Relaxed structures from a DFT study of the asymmetric 90.0° tilt grain boundary about [110], (-1 1 0)/(0 0 -1) in CsCl-type NiAl

They can include metastable forms and reference structures, such as a clean host or a free molecule. Learned potentials proposed many of the starting structures, and made any amorphous part.

A form of the boundary (172 Al and 172 Ni atoms), relaxed in r2SCAN:
344
Lattice="4.05 0 0.0001 0 20.1481 0.0009 -2.0232 8.1615 50.2496" pbc="T T T"
Ni 3.037 1.429 1.021
Al 1.012 2.864 1.026
Ni 3.037 4.295 1.03
Al 1.012 5.735 1.026
Ni 3.038 7.181 1.022
Al 1.013 8.626 1.017
Ni 3.038 10.074 1
Al 1.013 11.523 1.001
Ni 3.038 12.968 0.995
Al 1.012 14.412 0.988
Ni 3.037 15.852 0.997
Al 1.012 17.285 0.999
Ni 3.037 18.719 1.005
Al 1.012 20.147 1.019
Al 3.038 5.732 3.045
Ni 1.013 7.173 3.033
Al 3.038 8.63 3.03
Ni 1.013 10.078 3.015
Al 3.038 11.525 3.011
Ni 1.013 12.98 3.002
Al 3.038 14.415 3.008
Ni 1.012 15.845 3.013
Al 3.037 17.278 3.024
Ni 1.012 18.708 3.038
Al 3.037 20.146 3.046
Ni 1.012 1.436 3.05
Al 3.038 2.864 3.058
Ni 1.012 4.296 3.059
Ni 3.038 7.162 5.039
Al 1.013 8.626 5.029
Ni 3.038 10.092 5.035
Al 1.013 11.544 5.009
Ni 3.038 12.998 5.009
Al 1.013 14.415 5.043
Ni 3.038 15.836 5.044
Ni 3.039 1.436 5.083
Al 1.013 2.861 5.103
Ni 3.038 4.3 5.089
Al 1.013 5.736 5.08
Al 1.013 17.266 5.055
Ni 3.038 18.69 5.057
Al 1.013 20.14 5.059
Al 3.038 8.632 6.998
Ni 1.012 10.112 7.015
Al 3.038 11.566 6.998
Ni 1.013 1.372 7.121
Al 3.039 2.844 7.123
Ni 1.013 4.308 7.142
Al 3.038 5.759 7.11
Ni 1.013 7.193 7.086
Ni 1.012 12.975 7.057
Al 3.038 14.406 7.075
Ni 1.012 15.843 7.098
Al 3.038 17.273 7.084
Ni 1.013 18.705 7.076
Al 3.038 20.102 7.077
Ni 3.038 10.114 8.908
Al 1.013 8.753 9.023
Al 1.013 2.776 9.099
Ni 3.038 4.324 9.134
Ni 3.038 7.328 9.085
Al 1.013 11.478 9.074
Ni 3.038 12.904 9.088
Al 1.013 14.364 9.082
Ni 3.038 15.864 9.108
Al 1.013 17.328 9.086
Ni 3.038 21.418 9.095
Al 1.013 5.803 9.157
Ni 3.038 18.712 9.154
Al 1.013 20.081 9.227
Ni 1.013 15.912 10.913
Al 3.038 2.699 10.968
Ni 1.014 4.151 11.013
Ni 1.014 7.534 10.975
Ni 1.012 12.813 11
Al 3.038 5.949 11.077
Al 3.039 8.824 11.077
Al 3.037 11.496 11.093
Al 3.037 14.377 11.126
Al 3.038 17.21 11.21
Ni 1.013 21.442 11.281
Ni 1.014 18.631 11.388
Al 3.039 20.038 11.354
Ni 1.012 10.169 11.936
Ni 3.04 4.219 12.642
Ni 1.014 5.89 12.651
Ni 1.013 14.448 12.73
Al 1.013 16.784 13.249
Ni 3.038 18.383 13.343
Al 1.013 8.161 13.464
Al 1.012 12.142 13.476
Al 1.014 20.058 13.475
Al 3.038 10.151 13.568
Al 3.041 22.084 13.582
Al 1.015 3.832 13.716
Al 3.038 6.237 13.832
Al 3.038 14.128 13.798
Ni 1.013 10.142 14.995
Ni 3.038 16.27 14.954
Ni 3.038 8.21 15.121
Ni 3.037 12.099 15.105
Ni 1.013 18.242 15.097
Ni 3.041 20.197 15.085
Ni 1.017 22.073 15.11
Ni 3.04 4.023 15.157
Ni 1.013 6.121 15.185
Ni 1.013 14.147 15.158
Al 1.013 16.199 16.426
Al 3.038 18.183 16.44
Al 1.015 4.044 16.53
Al 1.013 8.151 16.506
Al 3.038 10.151 16.519
Al 1.013 12.136 16.494
Al 3.038 14.2 16.511
Al 1.015 20.166 16.536
Al 3.041 22.164 16.526
Al 3.039 6.105 16.558
Ni 3.04 4.052 17.925
Ni 1.014 6.102 17.931
Ni 3.038 8.143 17.938
Ni 3.038 12.149 17.924
Ni 1.013 14.184 17.89
Ni 3.038 16.198 17.919
Ni 1.013 18.162 17.925
Ni 1.013 10.144 17.955
Ni 3.04 20.169 17.955
Ni 1.016 22.187 17.955
Al 1.015 4.076 19.378
Al 3.039 6.096 19.377
Al 1.014 8.117 19.381
Al 3.038 10.141 19.387
Al 1.013 12.164 19.37
Al 3.038 14.171 19.362
Al 1.014 16.167 19.366
Al 3.039 18.174 19.378
Al 1.014 20.182 19.392
Al 3.04 22.2 19.39
Ni 3.039 4.078 20.812
Ni 1.014 6.092 20.808
Ni 3.039 8.117 20.808
Ni 1.014 10.139 20.82
Ni 3.039 12.154 20.804
Ni 1.013 14.167 20.802
Ni 3.039 16.17 20.819
Ni 1.014 18.174 20.811
Ni 3.039 20.188 20.82
Ni 1.015 22.209 20.817
Al 3.039 6.096 22.247
Al 1.014 8.111 22.245
Al 3.039 10.133 22.248
Al 1.014 12.153 22.246
Al 3.039 14.16 22.248
Al 1.014 4.079 22.251
Al 1.014 16.169 22.255
Al 3.039 18.181 22.257
Al 1.014 20.194 22.256
Al 3.039 22.21 22.255
Ni 3.039 4.082 23.697
Ni 1.014 6.096 23.694
Ni 3.039 8.113 23.687
Ni 1.014 10.13 23.683
Ni 3.039 12.147 23.693
Ni 1.014 14.158 23.7
Ni 3.039 16.169 23.699
Ni 1.014 18.184 23.701
Ni 3.04 20.195 23.701
Ni 1.014 22.212 23.698
Al 1.014 4.082 25.125
Al -1.011 6.099 25.122
Al 1.014 8.115 25.118
Al -1.011 10.128 25.118
Al 1.014 12.14 25.12
Al -1.011 14.156 25.125
Al 1.014 16.172 25.129
Al -1.011 18.183 25.132
Al 1.014 20.197 25.131
Al -1.011 22.213 25.127
Ni -1.011 8.117 26.549
Ni 1.014 10.128 26.548
Ni 1.015 14.154 26.549
Ni 1.014 6.1 26.552
Ni -1.011 12.143 26.55
Ni -1.01 16.165 26.556
Ni 1.014 18.182 26.567
Ni -1.011 20.199 26.562
Ni 1.014 22.216 26.555
Ni -1.011 24.23 26.552
Al -1.011 6.101 27.995
Al 1.014 8.118 27.993
Al -1.011 10.131 27.992
Al 1.015 12.143 27.994
Al -1.01 14.152 28.002
Al 1.015 16.159 28.003
Al -1.01 18.179 28.001
Al 1.014 20.2 28.004
Al -1.011 22.216 28.003
Al 1.014 24.233 27.998
Ni 1.014 6.103 29.432
Ni -1.011 8.124 29.429
Ni 1.014 10.138 29.438
Ni -1.01 12.142 29.431
Ni 1.015 14.145 29.447
Ni -1.01 16.158 29.445
Ni 1.015 18.173 29.429
Ni -1.01 20.195 29.441
Ni 1.014 22.22 29.441
Ni -1.011 24.234 29.438
Al -1.012 6.112 30.859
Al 1.014 8.13 30.858
Al -1.01 10.138 30.872
Al 1.015 12.144 30.883
Al -1.01 14.141 30.888
Al 1.015 16.148 30.879
Al -1.01 18.171 30.862
Al 1.015 20.195 30.868
Al -1.01 22.216 30.872
Al 1.014 24.236 30.871
Ni 1.013 6.125 32.294
Ni -1.011 8.143 32.294
Ni 1.015 10.15 32.324
Ni -1.009 12.114 32.331
Ni -1.01 16.163 32.325
Ni 1.016 18.168 32.294
Ni -1.009 20.169 32.312
Ni 1.015 22.21 32.318
Ni -1.012 24.26 32.324
Ni 1.015 14.128 32.359
Al -1.013 6.148 33.723
Al 1.013 8.146 33.713
Al -1.009 14.112 33.739
Al -1.009 18.161 33.73
Al 1.015 20.16 33.743
Al -1.01 22.207 33.692
Al 1.013 24.268 33.72
Al -1.01 10.129 33.81
Al 1.015 12.113 33.824
Al 1.016 16.176 33.755
Ni 1.012 6.239 35.139
Ni 1.016 14.165 35.091
Ni -1.009 16.213 35.145
Ni -1.01 20.102 35.128
Ni 1.015 22.191 35.064
Ni -1.012 24.288 35.092
Ni -1.013 8.115 35.165
Ni 1.016 10.07 35.152
Ni -1.009 12.042 35.295
Ni 1.015 18.17 35.255
Al -1.01 22.075 36.418
Al -1.009 14.184 36.452
Al 1.013 24.48 36.533
Al -1.012 6.228 36.667
Al -1.009 18.161 36.681
Al 1.014 8.254 36.775
Al 1.016 16.169 36.773
Al 1.015 20.151 36.785
Ni -1.009 9.928 36.906
Al 1.015 11.528 37
Ni 1.016 13.864 37.52
Ni 1.015 22.422 37.599
Ni -1.012 24.093 37.607
Ni 1.016 18.143 38.313
Al -1.01 8.274 38.895
Ni 1.015 9.681 38.861
Ni 1.015 6.87 38.969
Al -1.01 11.102 39.039
Al -1.009 13.935 39.123
Ni 1.016 15.499 39.249
Al -1.009 16.816 39.156
Al -1.01 19.488 39.172
Al -1.01 22.363 39.172
Ni 1.015 24.161 39.237
Ni 1.016 12.399 39.336
Ni 1.015 20.778 39.274
Al -1.009 25.613 39.281
Al 1.016 8.231 41.022
Ni -1.01 9.6 41.095
Ni -1.009 12.448 41.141
Al 1.015 22.509 41.092
Ni -1.009 23.988 41.115
Ni -1.009 6.893 41.154
Al 1.016 10.984 41.163
Al 1.015 13.948 41.167
Ni -1.01 15.408 41.161
Al 1.016 16.834 41.176
Al 1.016 19.559 41.226
Ni -1.01 20.984 41.165
Al 1.015 25.536 41.15
Ni -1.009 18.198 41.341
Al -1.009 22.553 43.139
Ni 1.015 24.004 43.108
Al -1.01 25.468 43.126
Ni 1.015 26.94 43.128
Al -1.01 8.209 43.172
Ni 1.015 9.606 43.174
Al -1.009 11.038 43.165
Ni 1.016 12.469 43.151
Al -1.009 13.906 43.174
Ni 1.016 15.337 43.192
Ni 1.016 18.2 43.235
Ni 1.015 21.119 43.163
Al -1.009 16.746 43.251
Al -1.009 19.68 43.252
Al 1.015 25.451 45.147
Al 1.015 8.172 45.19
Ni -1.009 9.622 45.192
Al 1.016 11.046 45.194
Ni -1.009 12.476 45.206
Al 1.016 13.897 45.206
Ni -1.009 15.314 45.24
Al 1.016 16.768 45.24
Ni -1.009 18.22 45.214
Al 1.016 19.686 45.22
Ni -1.009 21.15 45.21
Al 1.015 22.576 45.169
Ni -1.01 24.012 45.16
Ni -1.01 26.876 45.167
Al -1.009 8.166 47.203
Ni 1.016 9.604 47.212
Al -1.009 11.034 47.225
Ni 1.016 12.466 47.236
Al -1.009 13.897 47.242
Ni 1.015 15.332 47.247
Al -1.009 16.787 47.238
Ni 1.015 18.234 47.234
Al -1.009 19.682 47.22
Ni 1.016 21.139 47.216
Al -1.009 22.58 47.205
Ni 1.016 24.016 47.19
Al -1.009 25.448 47.191
Ni 1.016 26.876 47.199
Al 1.016 8.165 49.231
Ni -1.009 9.593 49.245
Al 1.016 16.789 49.248
Ni -1.009 18.238 49.249
Al 1.016 19.686 49.233
Ni -1.01 21.131 49.227
Al 1.016 22.577 49.223
Ni -1.009 24.017 49.219
Al 1.016 25.448 49.223
Ni -1.009 26.883 49.228
Al 1.016 11.027 49.25
Ni -1.008 12.46 49.252
Al 1.016 13.9 49.261
Ni -1.009 15.344 49.254

A form of the boundary (171 Al and 171 Ni atoms), relaxed in r2SCAN:
342
Lattice="4.05 0 0.0001 0 20.1481 -0.01 0.0049 8.6104 50.0464" pbc="T T T"
Al 0 0 0
Ni 2.025 1.451 0.008
Al 0 2.9 0.016
Ni 2.024 4.346 0.023
Al 0 5.787 0.024
Ni 2.025 7.223 0.019
Al 0 8.648 0.014
Ni 2.025 10.074 0
Al 0.001 11.476 -0.01
Al 0.001 17.224 -0.011
Ni 2.026 18.672 -0.003
Ni 0.001 1.461 2.019
Al 2.026 2.91 2.029
Ni 0.001 4.354 2.041
Ni 0.001 10.059 2.037
Al 2.026 11.485 2.017
Ni 0.001 12.914 2.006
Al 2.026 14.362 1.988
Ni 0 15.807 1.987
Al 2.025 17.254 1.996
Ni 0 18.708 1.999
Al 2.025 20.161 2.011
Al 2.025 5.782 2.051
Ni 0.001 7.214 2.062
Al 2.026 8.636 2.055
Ni 2.026 1.486 4.029
Al 0.001 2.923 4.05
Ni 2.026 12.915 4.006
Al 0.001 14.356 3.99
Ni 2.026 15.789 3.999
Al 0.001 17.25 3.992
Ni 2.025 18.718 4.001
Al 0.001 20.175 4.022
Ni 2.026 4.348 4.077
Al 0.001 5.766 4.094
Ni 2.026 7.193 4.097
Al 0.001 8.628 4.103
Ni 2.026 10.061 4.079
Al 0.001 11.489 4.054
Ni 0.002 1.53 6.044
Ni 0.001 12.963 6.036
Al 2.027 14.333 6.003
Ni 0.002 15.751 6.004
Al 2.027 17.234 5.952
Ni 0.001 18.691 5.996
Al 2.027 20.193 5.993
Al 2.027 2.924 6.105
Ni 0.002 4.332 6.145
Ni 0.002 7.146 6.137
Al 2.027 8.622 6.124
Ni 0.001 10.094 6.121
Al 2.026 11.533 6.082
Al 2.027 5.746 6.166
Ni 2.027 15.764 7.913
Ni 2.029 18.675 7.886
Al 0.003 20.185 7.93
Al 0.003 17.172 7.965
Ni 2.027 1.475 8.073
Al 0.002 8.63 8.09
Ni 2.027 10.143 8.103
Al 0.002 11.599 8.078
Al 0.002 14.425 8.147
Al 0.003 2.861 8.201
Al 0.003 5.729 8.248
Ni 2.028 7.158 8.202
Ni 2.027 13.044 8.158
Ni 2.028 4.283 8.256
Ni 0.003 18.697 9.736
Al 2.028 17.294 9.82
Al 2.029 20 9.929
Ni 0.002 10.142 9.985
Al 2.027 8.771 10.108
Al 2.028 11.519 10.146
Ni 0.004 21.348 10.129
Ni 0.002 7.355 10.198
Ni 0.002 12.97 10.173
Al 2.028 14.511 10.179
Al 2.028 2.667 10.276
Ni 0.003 4.175 10.327
Al 2.027 5.783 10.267
Ni 0.002 16.265 10.695
Ni 2.029 4.228 12.12
Ni 2.026 7.568 12.074
Ni 2.027 12.83 12.073
Al 0.001 18.63 12.062
Ni 2.024 20.712 12.109
Al 0.002 2.418 12.216
Al 0.003 5.958 12.203
Al 0.002 8.861 12.201
Al 0.002 11.514 12.172
Al 0.002 14.332 12.24
Al 2.027 16.424 12.241
Ni 2.027 10.25 13.106
Ni 0.002 16.48 13.567
Ni 2.025 18.489 13.581
Ni 4.049 20.495 13.615
Ni 2.027 14.593 13.742
Ni 2.028 22.492 13.742
Ni 0.004 4.212 13.798
Ni 2.03 5.975 13.789
Al 2.029 8.263 14.622
Al 2.027 12.322 14.587
Al 0.003 10.289 14.72
Al 0.004 6.314 15.018
Al 0.002 14.384 14.987
Al 0.001 18.465 15.011
Al 2.025 20.447 15.004
Al 2.026 16.509 15.053
Al 0.002 22.392 15.141
Al 2.029 4.193 15.183
Ni 2.028 10.32 16.134
Ni 0.002 8.357 16.299
Ni 0.003 12.295 16.257
Ni 2.028 6.357 16.419
Ni 2.027 14.318 16.356
Ni 0.002 16.417 16.437
Ni 0.004 4.297 16.549
Ni 2.027 18.451 16.472
Ni 4.051 20.403 16.511
Ni 2.028 22.38 16.573
Al 2.028 8.384 17.747
Al 0.003 10.339 17.712
Al 2.028 12.294 17.707
Al 0.003 6.365 17.848
Al 0.003 14.328 17.785
Al 2.027 16.36 17.843
Al 2.028 4.32 17.927
Al 0.002 18.386 17.898
Al 2.027 20.398 17.938
Al 0.003 22.423 17.955
Ni 0.002 8.381 19.213
Ni 2.028 10.349 19.22
Ni 0.003 12.312 19.177
Ni 2.028 14.315 19.19
Ni 0.003 4.334 19.315
Ni 2.028 6.372 19.252
Ni 0.003 16.345 19.267
Ni 2.027 18.366 19.309
Ni 0.002 20.393 19.35
Ni 2.028 22.43 19.348
Al 2.028 4.332 20.739
Al 0.003 6.36 20.71
Al 2.028 8.359 20.691
Al 0.003 10.351 20.682
Al 2.028 12.34 20.668
Al 0.003 14.325 20.671
Al 2.028 16.334 20.702
Al 0.002 18.361 20.739
Al 2.027 20.396 20.759
Al 0.003 22.439 20.761
Ni 0.003 12.344 22.138
Ni 2.027 14.339 22.136
Ni 0.003 16.342 22.145
Ni 0.003 4.326 22.16
Ni 2.028 6.343 22.159
Ni 0.003 8.352 22.153
Ni 2.028 10.353 22.154
Ni 2.027 18.365 22.162
Ni 0.003 20.397 22.179
Ni 2.028 22.434 22.171
Al 2.028 4.308 23.593
Al 0.003 6.329 23.592
Al 2.028 8.341 23.59
Al 0.003 10.352 23.591
Al 2.028 12.355 23.584
Al 0.003 14.351 23.578
Al 2.028 16.358 23.58
Al 0.003 18.373 23.587
Al 2.028 20.398 23.595
Al 0.003 22.43 23.594
Ni 2.028 6.315 25.033
Ni 0.003 8.337 25.031
Ni 2.028 10.356 25.03
Ni 0.003 12.367 25.035
Ni 2.028 14.367 25.025
Ni 0.003 16.367 25.016
Ni 2.028 18.378 25.02
Ni 0.003 20.397 25.019
Ni 2.027 22.418 25.018
Ni 0.003 24.441 25.015
Al 0.003 6.303 26.457
Al 2.028 8.335 26.456
Al 0.003 10.361 26.463
Al 2.028 12.376 26.47
Al 0.003 14.383 26.473
Al 2.028 16.378 26.467
Al 0.003 18.382 26.46
Al 2.028 20.392 26.461
Al 0.003 22.405 26.458
Al 2.028 24.426 26.458
Ni 2.028 6.299 27.88
Ni 0.003 8.336 27.872
Ni 2.028 10.368 27.888
Ni 0.003 12.392 27.906
Ni 2.028 14.394 27.914
Ni 0.003 16.39 27.912
Ni 2.028 18.381 27.897
Ni 0.003 20.381 27.898
Ni 2.028 22.39 27.892
Ni 0.003 24.407 27.891
Al 0.003 6.294 29.289
Al 2.028 8.338 29.291
Al 0.004 10.372 29.312
Al 2.028 12.399 29.349
Al 0.003 22.374 29.34
Al 2.028 24.402 29.311
Al 0.003 14.409 29.38
Al 2.028 16.393 29.383
Al 0.003 18.383 29.369
Al 2.028 20.375 29.359
Ni 2.028 6.303 30.703
Ni 0.004 8.34 30.701
Ni 2.029 10.367 30.742
Ni 0.003 24.4 30.736
Ni 0.003 12.389 30.784
Ni 2.028 18.385 30.831
Ni 0.003 20.353 30.838
Ni 2.028 22.362 30.799
Ni 2.028 14.419 30.861
Ni 0.003 16.422 30.873
Al 0.003 6.311 32.096
Al 2.029 8.336 32.113
Al 2.028 24.413 32.124
Al 0.004 10.348 32.153
Al 2.028 12.374 32.208
Al 4.053 22.369 32.202
Al 0.003 14.406 32.265
Al 2.028 16.439 32.344
Al 0.003 18.395 32.339
Al 2.028 20.349 32.304
Ni 2.028 6.354 33.478
Ni 0.005 8.331 33.539
Ni 4.052 24.437 33.502
Ni 2.029 10.282 33.579
Ni 0.004 12.317 33.614
Ni 2.027 22.377 33.631
Ni 2.029 14.415 33.694
Ni 4.053 16.439 33.794
Ni 0.003 20.376 33.752
Ni 2.028 18.413 33.917
Al 0.003 6.341 34.91
Al 2.027 24.54 34.867
Al 2.031 8.287 35.046
Al 0.005 10.269 35.04
Al 2.029 12.225 34.998
Al 4.052 22.42 35.032
Al 0.004 14.35 35.064
Al 0.003 18.445 35.331
Al 2.027 20.471 35.429
Al 2.029 16.411 35.464
Ni 2.029 14.14 36.309
Ni 2.026 22.759 36.262
Ni 4.052 24.521 36.253
Ni 2.028 26.39 36.298
Ni 0.007 8.238 36.435
Ni 2.03 10.245 36.469
Ni 0.004 12.254 36.484
Ni 2.028 18.484 36.945
Al 2.029 12.309 37.81
Al 0.004 14.401 37.81
Al 0.004 19.873 37.85
Al 4.053 22.776 37.848
Al 0.004 26.316 37.835
Ni 2.032 8.021 37.941
Al 0.003 17.219 37.878
Ni 2.027 24.506 37.931
Al 0.004 10.103 37.989
Ni 2.028 15.903 37.978
Ni 2.029 21.165 37.977
Ni 4.053 12.469 39.356
Ni 4.052 24.558 39.723
Al 2.028 22.95 39.783
Al 2.027 26.067 39.775
Ni 4.052 7.386 39.922
Al 2.028 14.222 39.871
Ni 4.053 15.764 39.878
Al 2.028 17.215 39.905
Al 2.029 19.963 39.942
Ni 0.004 21.379 39.852
Al 2.027 8.734 40.122
Ni 0.004 18.592 40.066
Al 2.028 11.439 40.231
Ni 4.052 10.037 40.314
Ni 2.028 21.575 41.848
Al 4.053 23.005 41.803
Ni 2.028 24.45 41.794
Al 4.053 25.873 41.849
Al 0.004 14.308 41.904
Ni 2.029 15.69 41.892
Ni 2.029 18.591 41.947
Al 0.004 17.134 41.973
Al 4.054 20.103 41.96
Ni 2.028 27.259 41.977
Al 4.053 8.549 42.12
Al 4.053 11.561 42.085
Ni 2.029 12.97 42.138
Ni 2.027 10.059 42.165
Ni 0.004 18.639 43.929
Al 2.029 20.112 43.926
Ni 4.054 21.587 43.914
Al 2.029 22.987 43.885
Ni 0.004 24.402 43.905
Al 2.029 25.809 43.946
Ni 0.004 12.982 44.047
Al 2.029 14.4 44.047
Ni 0.004 15.771 44.014
Al 2.029 17.2 43.969
Ni 0.004 27.203 44.007
Al 2.029 8.54 44.058
Ni 0.004 10.043 44.055
Al 2.029 11.499 44.098
Al 0.005 20.105 45.947
Al 0.005 8.559 46.029
Ni 2.031 10.016 46.049
Ni 2.029 15.819 46.045
Al 0.005 17.245 45.997
Ni 2.03 18.672 45.971
Ni 2.03 21.54 45.954
Al 0.005 22.968 45.956
Ni 2.03 24.386 45.974
Al 0.005 25.811 46.001
Ni 2.03 27.247 46.022
Al 0.005 11.484 46.059
Ni 2.03 12.944 46.052
Al 0.005 14.378 46.06
Al 2.03 8.573 48.04
Ni 0.005 15.82 48.044
Al 2.03 17.249 48.034
Ni 0.005 18.675 48.014
Al 2.03 20.098 47.996
Ni 0.005 21.519 47.988
Al 2.03 22.952 47.999
Ni 0.005 24.38 48.01
Al 2.03 25.824 48.021
Ni 0.005 27.273 48.032
Ni 0.006 10.025 48.051
Al 2.03 11.479 48.055
Ni 0.005 12.926 48.063
Al 2.03 14.372 48.063
Ni 2.031 21.51 50.031
Al 0.006 22.946 50.027
Ni 2.032 24.387 50.028
